Relaxed structures: R32 Ni3S2(01-12) on P21/c Pd7Se2(001)

4 cells of Ni3S2(01-12) on 3 of Pd7Se2(001), with [2-1-10] along [100]; the film is strained by +0.0% and −1.6% in the plane and +0.9% along its normal. The learned potential PET-MAD placed the film on the substrate, for up to three pairs of terminations. DFT then relaxed up to 6 Å on each side of the interface, with the rest of the substrate held and the rest of the film rigid, and the same atoms of each slab alone.

The interface (60 Ni, 63 Pd, 40 S and 18 Se atoms), relaxed in r2SCAN+rVV10:
181
Lattice="0 5.5676 0 -16.0924 0 0 0 0 40.96" pbc="T T F"
Se -11.75 0.734 6.694
Se -6.386 0.734 6.694
Se -1.021 0.734 6.694
Pd -16.052 2.848 7.411
Pd -10.688 2.848 7.411
Pd -5.324 2.848 7.411
Pd -13.367 2.048 7.89
Pd -8.003 2.048 7.89
Pd -2.639 2.048 7.89
Pd -15.267 0.006 8.072
Pd -9.903 0.006 8.072
Pd -4.539 0.006 8.072
Pd -12.539 4.781 8.556
Pd -7.175 4.781 8.556
Pd -1.811 4.781 8.556
Se -14.569 3.588 9.381
Se -9.205 3.588 9.381
Se -3.841 3.588 9.381
Pd -11.275 1.934 9.844
Pd -5.91 1.934 9.844
Pd -0.546 1.934 9.844
Pd -13.956 0.941 10.34
Pd -8.592 0.941 10.34
Pd -3.228 0.941 10.34
Pd -10.795 4.821 10.847
Pd -5.431 4.821 10.847
Pd -0.067 4.821 10.847
Pd -13.127 3.422 11.442
Pd -7.763 3.422 11.442
Pd -2.398 3.422 11.442
Se -12.187 0.992 12.031
Se -6.823 0.992 12.031
Se -1.459 0.992 12.031
Pd -15.561 2.441 12.29
Pd -10.197 2.441 12.29
Pd -4.833 2.441 12.29
Pd -14.253 5.489 12.842
Pd -8.889 5.489 12.842
Pd -3.524 5.489 12.842
Pd -11.57 4.734 13.643
Pd -6.206 4.734 13.643
Pd -0.842 4.734 13.643
Pd -12.879 2.215 14.195
Pd -7.515 2.215 14.195
Pd -2.151 2.215 14.195
Se -14.869 3.664 14.455
Se -9.505 3.664 14.455
Se -4.141 3.664 14.455
Pd -10.339 1.237 14.967
Pd -15.777 1.32 15.047
Pd -5.004 1.297 14.994
Pd -7.961 5.329 15.587
Pd -13.413 5.361 15.578
Pd -2.825 5.278 15.652
Pd -11.258 3.719 16.161
Pd -0.495 3.791 16.305
Pd -5.578 3.675 16.432
Pd -8.589 2.777 16.685
Pd -13.984 2.805 16.799
Se -11.942 1.28 16.889
Se -6.634 1.358 16.919
Pd -2.926 2.442 16.919
Se -1.092 0.738 16.984
Pd -9.814 0.132 17.56
Pd -14.923 0.205 17.748
Pd -4.63 0.339 17.852
Pd -7.279 4.642 18.261
Pd -12.36 4.845 18.532
Pd -10.512 2.718 18.572
Se -3.376 4.03 18.695
Pd -0.402 2.375 18.78
Se -14.52 3.812 19.137
Pd -7.892 1.665 19.227
Pd -12.979 1.935 19.226
Pd -1.229 5.094 19.347
Pd -5.445 2.783 19.367
Se -9.287 4.399 19.6
Pd -2.87 1.664 19.785
Pd -10.675 0.683 20.307
Pd -5.803 5.515 20.304
Pd -14.811 0.437 20.513
Ni -11.584 3.737 20.855
Ni -7.587 3.688 20.939
Ni -15.917 3.693 21.003
Ni -3.621 3.988 20.959
Ni -0.813 1.508 21.525
Ni -12.715 1.562 21.692
Ni -8.616 1.552 21.679
Ni -4.678 1.748 21.656
S -14.758 2.274 22.229
S -2.664 2.362 22.241
S -10.67 2.27 22.262
S -6.647 2.327 22.343
S -12.626 5.022 22.344
S -0.692 5.075 22.4
S -4.616 5.218 22.409
S -8.555 5.068 22.46
Ni -14.675 4.405 23
Ni -10.599 4.373 23.041
Ni -6.557 4.421 23.085
Ni -2.619 4.388 23.127
Ni -15.699 0.979 23.747
Ni -11.621 0.943 23.797
Ni -7.584 0.976 23.842
Ni -3.585 1.014 23.796
Ni -12.665 4.371 24.485
Ni -8.622 4.395 24.546
Ni -0.589 4.411 24.53
Ni -4.613 4.437 24.563
S -12.622 2.301 25.247
S -0.552 2.325 25.249
S -14.656 5.107 25.166
S -10.634 5.094 25.198
S -6.599 5.116 25.249
S -2.58 5.127 25.235
S -8.602 2.316 25.27
S -4.578 2.344 25.261
Ni -14.626 1.619 25.927
Ni -10.599 1.615 25.947
Ni -2.548 1.639 25.945
Ni -6.563 1.631 25.965
Ni -15.642 3.761 26.674
Ni -11.619 3.761 26.674
Ni -7.595 3.761 26.674
Ni -3.572 3.761 26.674
Ni -12.628 1.616 27.406
Ni -8.605 1.616 27.406
Ni -4.582 1.616 27.406
Ni -0.559 1.616 27.406
S -14.626 2.32 28.086
S -10.603 2.32 28.086
S -6.58 2.32 28.086
S -2.557 2.32 28.086
S -12.592 5.105 28.142
S -8.569 5.105 28.142
S -4.546 5.105 28.142
S -0.523 5.105 28.142
Ni -14.59 4.399 28.824
Ni -10.567 4.399 28.824
Ni -6.544 4.399 28.824
Ni -2.521 4.399 28.824
Ni -15.592 0.977 29.567
Ni -11.569 0.977 29.567
Ni -7.546 0.977 29.567
Ni -3.523 0.977 29.567
Ni -12.601 4.391 30.276
Ni -8.578 4.391 30.276
Ni -4.555 4.391 30.276
Ni -0.532 4.391 30.276
S -12.534 2.31 31.037
S -8.511 2.31 31.037
S -4.487 2.31 31.037
S -0.464 2.31 31.037
S -14.598 5.094 30.951
S -10.575 5.094 30.951
S -6.552 5.094 30.951
S -2.529 5.094 30.951
Ni -14.517 1.604 31.742
Ni -10.494 1.604 31.742
Ni -6.471 1.604 31.742
Ni -2.447 1.604 31.742
Ni -15.601 3.744 32.421
Ni -11.578 3.744 32.421
Ni -7.555 3.744 32.421
Ni -3.532 3.744 32.421
Ni -12.482 1.575 33.26
Ni -8.458 1.575 33.26
Ni -4.435 1.575 33.26
Ni -0.412 1.575 33.26
S -14.5 2.374 33.806
S -10.477 2.374 33.806
S -6.454 2.374 33.806
S -2.431 2.374 33.806
S -12.226 5.13 34.082
S -8.203 5.13 34.082
S -4.18 5.13 34.082
S -0.157 5.13 34.082
Ni -14.201 4.445 34.267
Ni -10.178 4.445 34.267
Ni -6.155 4.445 34.267
Ni -2.131 4.445 34.267

The strained slab of R32 Ni3S2(01-12) alone (60 Ni and 40 S atoms), relaxed in r2SCAN+rVV10:
100
Lattice="0 5.5676 0 -16.0924 0 0 0 0 26.88" pbc="T T F"
Ni -15.989 3.762 6.873
Ni -11.966 3.762 6.873
Ni -7.942 3.762 6.873
Ni -3.92 3.762 6.873
Ni -12.821 1.669 7.578
Ni -8.798 1.669 7.578
Ni -4.775 1.668 7.578
Ni -0.751 1.668 7.578
S -14.795 2.322 7.845
S -10.772 2.322 7.845
S -6.748 2.322 7.846
S -2.725 2.322 7.845
S -12.744 5.198 8.128
S -8.721 5.198 8.127
S -4.698 5.198 8.128
S -0.675 5.198 8.128
Ni -14.666 4.389 8.815
Ni -10.643 4.389 8.815
Ni -6.62 4.389 8.815
Ni -2.597 4.389 8.815
Ni -15.626 0.978 9.554
Ni -11.602 0.978 9.554
Ni -7.58 0.978 9.554
Ni -3.556 0.978 9.554
Ni -12.651 4.41 10.253
Ni -8.628 4.41 10.253
Ni -4.605 4.41 10.253
Ni -0.582 4.41 10.253
S -14.634 5.124 10.94
S -10.61 5.124 10.94
S -6.587 5.124 10.94
S -2.564 5.124 10.94
S -12.601 2.333 10.976
S -8.579 2.333 10.976
S -4.555 2.333 10.976
S -0.532 2.333 10.976
Ni -14.59 1.642 11.679
Ni -10.567 1.642 11.679
Ni -6.544 1.642 11.679
Ni -2.521 1.642 11.679
Ni -15.62 3.786 12.398
Ni -11.597 3.786 12.398
Ni -7.574 3.786 12.398
Ni -3.551 3.786 12.398
Ni -12.607 1.641 13.13
Ni -8.584 1.641 13.13
Ni -4.561 1.641 13.13
Ni -0.537 1.641 13.13
S -14.605 2.344 13.81
S -10.582 2.344 13.81
S -6.558 2.344 13.81
S -2.535 2.344 13.81
S -12.571 5.13 13.866
S -8.547 5.13 13.866
S -4.524 5.13 13.866
S -0.501 5.13 13.866
Ni -14.569 4.424 14.548
Ni -10.546 4.424 14.548
Ni -6.522 4.424 14.548
Ni -2.499 4.424 14.548
Ni -15.57 1.001 15.291
Ni -11.547 1.001 15.291
Ni -7.524 1.001 15.291
Ni -3.501 1.001 15.291
Ni -12.579 4.415 15.999
Ni -8.556 4.415 15.999
Ni -4.533 4.415 15.999
Ni -0.51 4.415 15.999
S -14.576 5.118 16.674
S -10.553 5.118 16.674
S -6.53 5.118 16.674
S -2.507 5.118 16.674
S -12.512 2.334 16.761
S -8.489 2.334 16.761
S -4.466 2.334 16.761
S -0.443 2.334 16.761
Ni -14.495 1.629 17.466
Ni -10.472 1.629 17.466
Ni -6.449 1.629 17.466
Ni -2.426 1.629 17.466
Ni -15.58 3.769 18.145
Ni -11.557 3.769 18.145
Ni -7.534 3.769 18.145
Ni -3.511 3.769 18.145
Ni -12.46 1.6 18.983
Ni -8.437 1.6 18.983
Ni -4.414 1.6 18.983
Ni -0.391 1.6 18.983
S -14.478 2.399 19.53
S -10.455 2.399 19.53
S -6.432 2.399 19.53
S -2.409 2.399 19.53
S -12.205 5.154 19.806
S -8.182 5.154 19.806
S -4.159 5.154 19.806
S -0.136 5.154 19.806
Ni -14.179 4.47 19.991
Ni -10.156 4.47 19.991
Ni -6.133 4.47 19.991
Ni -2.11 4.47 19.991

The interface (60 Ni, 63 Pd, 40 S and 18 Se atoms), relaxed in r2SCAN+rVV10:
181
Lattice="0 5.5676 0 -16.0924 0 0 0 0 40.32" pbc="T T F"
Se -11.654 0.881 6.506
Se -6.29 0.881 6.506
Se -0.926 0.881 6.506
Pd -13.211 4.628 6.728
Pd -7.847 4.628 6.728
Pd -2.483 4.628 6.728
Pd -10.841 3.014 7.458
Pd -5.477 3.014 7.458
Pd -0.112 3.014 7.458
Pd -13.448 1.944 7.811
Pd -8.084 1.944 7.811
Pd -2.72 1.944 7.811
Pd -15.498 0.015 8.193
Pd -10.134 0.015 8.193
Pd -4.77 0.015 8.193
Pd -12.63 4.618 9.236
Pd -7.266 4.618 9.236
Pd -1.901 4.618 9.236
Se -14.699 3.397 9.445
Se -9.335 3.397 9.445
Se -3.971 3.397 9.445
Pd -11.39 1.877 9.901
Pd -6.026 1.877 9.901
Pd -0.662 1.877 9.901
Pd -14.049 1.083 10.428
Pd -8.685 1.083 10.428
Pd -3.321 1.083 10.428
Pd -16.027 4.825 11.022
Pd -10.663 4.825 11.022
Pd -5.299 4.825 11.022
Pd -12.977 3.37 11.709
Pd -7.613 3.37 11.709
Pd -2.249 3.37 11.709
Se -12.187 0.992 12.158
Se -6.823 0.992 12.158
Se -1.459 0.992 12.158
Pd -15.561 2.441 12.418
Pd -10.197 2.441 12.418
Pd -4.833 2.441 12.418
Pd -14.253 5.489 12.97
Pd -8.889 5.489 12.97
Pd -3.524 5.489 12.97
Pd -11.57 4.734 13.771
Pd -6.206 4.734 13.771
Pd -0.842 4.734 13.771
Pd -12.879 2.215 14.323
Pd -7.515 2.215 14.323
Pd -2.151 2.215 14.323
Se -14.875 3.633 14.509
Se -9.488 3.665 14.53
Se -4.161 3.642 14.562
Pd -10.259 1.261 15.007
Pd -4.944 1.28 15.037
Pd -15.624 1.262 15.053
Pd -2.714 5.234 15.699
Pd -13.499 5.165 15.776
Pd -8.024 5.208 15.769
Pd -11.149 3.639 16.369
Pd -0.373 3.696 16.366
Pd -5.763 3.645 16.486
Se -11.976 1.256 16.761
Se -6.594 1.242 16.89
Se -1.138 1.153 16.853
Pd -3.082 2.639 17.013
Pd -8.569 2.677 17.058
Pd -13.985 2.579 17.211
Pd -9.906 0.214 17.654
Pd -4.509 0.315 17.69
Pd -15.331 0.091 18.067
Pd -1.933 4.89 18.424
Pd -12.517 5.021 18.391
Pd -7.076 5.014 18.693
Pd -0.568 2.454 18.89
Pd -11.308 2.469 18.972
Se -4.129 3.882 19.006
Se -9.259 3.885 19.085
Pd -6.093 2.32 19.155
Se -14.541 3.758 19.347
Pd -3.036 1.609 19.686
Pd -8.667 1.447 19.788
Pd -13.697 1.467 19.919
Ni -10.707 5.379 20.269
Ni -5.095 0.129 20.428
Ni -0.856 0.259 20.444
Ni -12.973 4.601 20.857
Ni -7.823 3.705 20.962
Ni -16.047 3.572 21.159
Ni -4.018 3.548 21.268
Ni -11.245 3.005 21.575
S -12.069 1.062 21.68
S -1.957 4.33 21.791
S -16.084 1.519 21.935
S -4.039 1.476 21.917
S -5.974 4.34 21.903
S -7.938 1.683 21.976
S -9.737 4.45 21.995
S -14.357 4.267 22.393
Ni -9.968 0.949 22.492
Ni -6.048 0.827 22.632
Ni -2.014 0.816 22.573
Ni -14.069 0.856 22.596
Ni -1.032 2.97 23.324
Ni -13.016 2.956 23.386
Ni -9.014 3 23.393
Ni -5.031 2.951 23.388
Ni -11.996 0.808 24.007
Ni -16.059 0.844 24.076
Ni -8.023 0.842 24.098
Ni -3.993 0.803 24.073
S -1.997 1.521 24.745
S -14.035 1.513 24.773
S -10.048 1.51 24.772
S -6.016 1.516 24.791
S -12.027 4.299 24.834
S -4.021 4.297 24.821
S -8.027 4.316 24.855
S -0.034 4.301 24.858
Ni -14.083 3.599 25.524
Ni -10.059 3.589 25.535
Ni -6.045 3.6 25.52
Ni -2.039 3.599 25.51
Ni -13.068 0.176 26.24
Ni -9.045 0.176 26.24
Ni -5.022 0.176 26.24
Ni -0.999 0.176 26.24
Ni -16.081 3.598 26.972
Ni -12.058 3.598 26.972
Ni -8.035 3.598 26.972
Ni -4.012 3.598 26.972
S -12.094 1.52 27.708
S -8.071 1.52 27.708
S -4.048 1.52 27.708
S -0.025 1.52 27.708
S -14.083 4.302 27.651
S -10.06 4.302 27.651
S -6.037 4.302 27.651
S -2.014 4.302 27.651
Ni -14.119 0.814 28.389
Ni -10.096 0.814 28.389
Ni -6.073 0.814 28.389
Ni -2.05 0.814 28.389
Ni -13.118 2.959 29.133
Ni -9.095 2.959 29.133
Ni -5.072 2.959 29.133
Ni -1.049 2.959 29.133
Ni -12.085 0.806 29.841
Ni -8.062 0.806 29.841
Ni -4.039 0.806 29.841
Ni -0.016 0.806 29.841
S -14.112 1.509 30.516
S -10.089 1.509 30.516
S -6.066 1.509 30.516
S -2.042 1.509 30.516
S -12.153 4.292 30.603
S -8.13 4.292 30.603
S -4.107 4.292 30.603
S -0.084 4.292 30.603
Ni -14.193 3.586 31.308
Ni -10.17 3.586 31.308
Ni -6.147 3.586 31.308
Ni -2.124 3.586 31.308
Ni -13.108 0.159 31.987
Ni -9.085 0.159 31.987
Ni -5.062 0.159 31.987
Ni -1.039 0.159 31.987
Ni -12.205 3.557 32.825
Ni -8.182 3.557 32.825
Ni -4.159 3.557 32.825
Ni -0.136 3.557 32.825
S -14.21 4.357 33.372
S -10.187 4.357 33.372
S -6.163 4.357 33.372
S -2.14 4.357 33.372
S -12.46 1.544 33.648
S -8.437 1.544 33.648
S -4.414 1.544 33.648
S -0.391 1.544 33.648
Ni -14.509 0.86 33.833
Ni -10.486 0.86 33.833
Ni -6.463 0.86 33.833
Ni -2.44 0.86 33.833

The interface (60 Ni, 63 Pd, 40 S and 18 Se atoms), relaxed in r2SCAN+rVV10:
181
Lattice="0 5.5676 0 -16.0924 0 0 0 0 43.2" pbc="T T F"
Se -11.75 0.734 7.357
Se -6.386 0.734 7.357
Se -1.021 0.734 7.357
Pd -16.052 2.848 8.074
Pd -10.688 2.848 8.074
Pd -5.324 2.848 8.074
Pd -13.367 2.048 8.553
Pd -8.003 2.048 8.553
Pd -2.639 2.048 8.553
Pd -15.267 0.006 8.735
Pd -9.903 0.006 8.735
Pd -4.539 0.006 8.735
Pd -12.539 4.781 9.219
Pd -7.175 4.781 9.219
Pd -1.811 4.781 9.219
Se -14.569 3.588 10.044
Se -9.205 3.588 10.044
Se -3.841 3.588 10.044
Pd -11.275 1.934 10.507
Pd -5.91 1.934 10.507
Pd -0.546 1.934 10.507
Pd -13.956 0.941 11.003
Pd -8.592 0.941 11.003
Pd -3.228 0.941 11.003
Pd -10.795 4.821 11.51
Pd -5.431 4.821 11.51
Pd -0.067 4.821 11.51
Pd -13.127 3.422 12.105
Pd -7.763 3.422 12.105
Pd -2.398 3.422 12.105
Se -12.187 0.992 12.694
Se -6.823 0.992 12.694
Se -1.459 0.992 12.694
Pd -15.561 2.441 12.954
Pd -10.197 2.441 12.954
Pd -4.833 2.441 12.954
Pd -14.253 5.489 13.505
Pd -8.889 5.489 13.505
Pd -3.524 5.489 13.505
Pd -11.57 4.734 14.306
Pd -6.206 4.734 14.306
Pd -0.842 4.734 14.306
Pd -12.879 2.215 14.858
Pd -7.515 2.215 14.858
Pd -2.151 2.215 14.858
Se -14.869 3.664 15.118
Se -9.505 3.664 15.118
Se -4.141 3.664 15.118
Pd -15.681 1.277 15.496
Pd -10.355 1.272 15.547
Pd -4.979 1.247 15.731
Pd -2.723 5.222 16.336
Pd -13.42 5.324 16.307
Pd -7.981 5.38 16.269
Pd -11.282 3.625 16.93
Pd -5.881 3.69 16.946
Pd -0.48 3.695 17.049
Se -1.306 1.351 17.273
Pd -14.004 2.692 17.32
Pd -8.634 2.716 17.304
Se -11.966 1.246 17.545
Se -6.503 1.251 17.723
Pd -3.345 2.742 17.654
Pd -9.883 0.176 18.116
Pd -15.397 0.306 18.167
Pd -4.384 0.148 18.536
Pd -12.986 4.602 19.044
Pd -7.598 4.61 19.024
Pd -1.807 4.375 19.356
Pd -15.499 3.066 19.549
Pd -10.404 3.223 19.498
Pd -1.692 1.524 19.642
Pd -5.353 3.002 19.566
Pd -12.917 1.824 19.717
Pd -8.067 1.748 19.752
Pd -10.788 0.196 20.582
Se -3.787 4.567 20.787
Pd -15.344 5.425 20.774
Pd -5.817 0.285 20.996
Se -8.542 4.994 21.274
S -14.814 2.076 21.511
Se -12.996 4.932 21.482
S -10.759 2.284 21.589
S -6.652 2.345 21.57
S -2.586 1.855 21.695
Ni -0.683 2.768 22.046
Ni -4.551 2.689 22.07
Ni -8.696 2.839 22.139
Ni -12.784 2.769 22.163
Ni -3.723 0.452 22.818
Ni -7.594 0.793 22.918
Ni -11.752 0.763 22.966
Ni -15.72 0.791 23.059
Ni -2.622 2.857 23.637
Ni -14.745 3 23.62
Ni -10.692 2.932 23.667
Ni -6.62 2.943 23.655
S -8.687 2.216 24.323
S -4.657 2.183 24.317
S -0.65 2.243 24.349
S -12.756 2.236 24.357
S -14.771 5.024 24.43
S -10.724 5.015 24.38
S -6.681 5.004 24.391
S -2.668 4.957 24.378
Ni -8.716 0.134 25.049
Ni -4.705 0.106 25.06
Ni -0.717 0.147 25.102
Ni -12.774 0.154 25.094
Ni -3.676 3.539 25.785
Ni -15.77 3.576 25.811
Ni -11.74 3.576 25.8
Ni -7.714 3.562 25.793
Ni -14.758 0.138 26.549
Ni -10.719 0.143 26.521
Ni -6.694 0.132 26.53
Ni -2.691 0.127 26.535
S -12.748 5.005 27.22
S -8.722 5.007 27.205
S -4.701 4.999 27.214
S -0.693 5.007 27.24
S -14.774 2.218 27.268
S -10.751 2.218 27.268
S -6.728 2.218 27.268
S -2.705 2.218 27.268
Ni -12.776 2.924 27.95
Ni -8.753 2.924 27.95
Ni -4.73 2.924 27.95
Ni -0.707 2.924 27.95
Ni -15.787 0.778 28.684
Ni -11.764 0.778 28.684
Ni -7.741 0.778 28.684
Ni -3.718 0.778 28.684
Ni -14.777 2.924 29.416
Ni -10.754 2.924 29.416
Ni -6.731 2.924 29.416
Ni -2.708 2.924 29.416
S -12.779 2.22 30.095
S -8.756 2.22 30.095
S -4.733 2.22 30.095
S -0.71 2.22 30.095
S -14.813 5.002 30.152
S -10.79 5.002 30.152
S -6.767 5.002 30.152
S -2.744 5.002 30.152
Ni -12.819 0.135 30.833
Ni -8.796 0.135 30.833
Ni -4.773 0.135 30.833
Ni -0.75 0.135 30.833
Ni -15.809 3.563 31.581
Ni -11.786 3.563 31.581
Ni -7.762 3.563 31.581
Ni -3.739 3.563 31.581
Ni -14.815 0.162 32.291
Ni -10.791 0.162 32.291
Ni -6.768 0.162 32.291
Ni -2.745 0.162 32.291
S -14.807 2.237 33.048
S -10.784 2.237 33.048
S -6.761 2.237 33.048
S -2.738 2.237 33.048
S -12.84 4.998 32.953
S -8.817 4.998 32.953
S -4.794 4.998 32.953
S -0.771 4.998 32.953
Ni -12.789 3.002 33.765
Ni -8.766 3.002 33.765
Ni -4.742 3.002 33.765
Ni -0.719 3.002 33.765
Ni -16.002 0.757 34.319
Ni -11.978 0.757 34.319
Ni -7.955 0.757 34.319
Ni -3.932 0.757 34.319
Ni -14.718 2.596 35.189
Ni -10.695 2.596 35.189
Ni -6.672 2.596 35.189
Ni -2.649 2.596 35.189
S -12.709 2.129 35.847
S -8.686 2.129 35.847
S -4.663 2.129 35.847
S -0.64 2.129 35.847

The strained slab of R32 Ni3S2(01-12) alone (60 Ni and 40 S atoms), relaxed in r2SCAN+rVV10:
100
Lattice="0 5.5676 0 -16.0924 0 0 0 0 28" pbc="T T F"
S -14.837 2.084 6.867
S -10.814 2.084 6.867
S -6.79 2.084 6.867
S -2.767 2.084 6.867
Ni -12.827 2.616 7.494
Ni -8.804 2.616 7.495
Ni -4.781 2.616 7.495
Ni -0.758 2.616 7.495
Ni -15.633 0.737 8.364
Ni -11.61 0.738 8.364
Ni -7.587 0.737 8.364
Ni -3.563 0.737 8.364
Ni -14.769 2.959 8.935
Ni -10.746 2.96 8.935
Ni -6.723 2.959 8.935
Ni -2.7 2.959 8.935
S -12.764 2.248 9.654
S -8.741 2.248 9.654
S -4.718 2.248 9.654
S -0.695 2.248 9.654
S -14.72 4.989 9.713
S -10.697 4.989 9.713
S -6.673 4.989 9.713
S -2.65 4.988 9.713
Ni -12.757 0.155 10.402
Ni -8.733 0.155 10.402
Ni -4.71 0.155 10.402
Ni -0.687 0.155 10.402
Ni -15.771 3.565 11.108
Ni -11.748 3.565 11.108
Ni -7.725 3.565 11.108
Ni -3.701 3.565 11.108
Ni -14.745 0.135 11.848
Ni -10.722 0.135 11.848
Ni -6.699 0.135 11.847
Ni -2.676 0.135 11.848
S -12.75 5 12.541
S -8.727 5 12.541
S -4.704 5 12.541
S -0.68 5 12.541
S -14.782 2.216 12.581
S -10.759 2.216 12.581
S -6.736 2.216 12.581
S -2.712 2.216 12.581
Ni -12.784 2.922 13.263
Ni -8.761 2.922 13.263
Ni -4.738 2.922 13.263
Ni -0.714 2.922 13.263
Ni -15.795 0.776 13.997
Ni -11.771 0.776 13.997
Ni -7.748 0.776 13.997
Ni -3.725 0.776 13.997
Ni -14.785 2.922 14.729
Ni -10.762 2.922 14.729
Ni -6.739 2.922 14.729
Ni -2.715 2.922 14.729
S -12.787 2.217 15.409
S -8.764 2.217 15.409
S -4.74 2.217 15.409
S -0.717 2.217 15.409
S -14.821 5 15.465
S -10.798 5 15.465
S -6.774 5 15.465
S -2.751 5 15.465
Ni -12.826 0.133 16.146
Ni -8.803 0.133 16.146
Ni -4.78 0.133 16.146
Ni -0.757 0.133 16.146
Ni -15.816 3.561 16.895
Ni -11.793 3.561 16.895
Ni -7.77 3.561 16.895
Ni -3.747 3.561 16.895
Ni -14.822 0.159 17.605
Ni -10.799 0.159 17.605
Ni -6.776 0.159 17.605
Ni -2.753 0.159 17.605
S -12.848 4.995 18.266
S -8.825 4.995 18.266
S -4.802 4.995 18.266
S -0.779 4.995 18.266
S -14.815 2.235 18.362
S -10.792 2.235 18.362
S -6.769 2.235 18.362
S -2.745 2.235 18.362
Ni -12.796 2.999 19.079
Ni -8.773 2.999 19.079
Ni -4.75 2.999 19.079
Ni -0.727 2.999 19.079
Ni -16.009 0.755 19.632
Ni -11.986 0.755 19.632
Ni -7.963 0.755 19.632
Ni -3.94 0.755 19.632
Ni -14.726 2.594 20.503
Ni -10.703 2.594 20.503
Ni -6.679 2.594 20.503
Ni -2.656 2.594 20.503
S -12.717 2.127 21.161
S -8.693 2.127 21.161
S -4.67 2.127 21.161
S -0.647 2.127 21.161
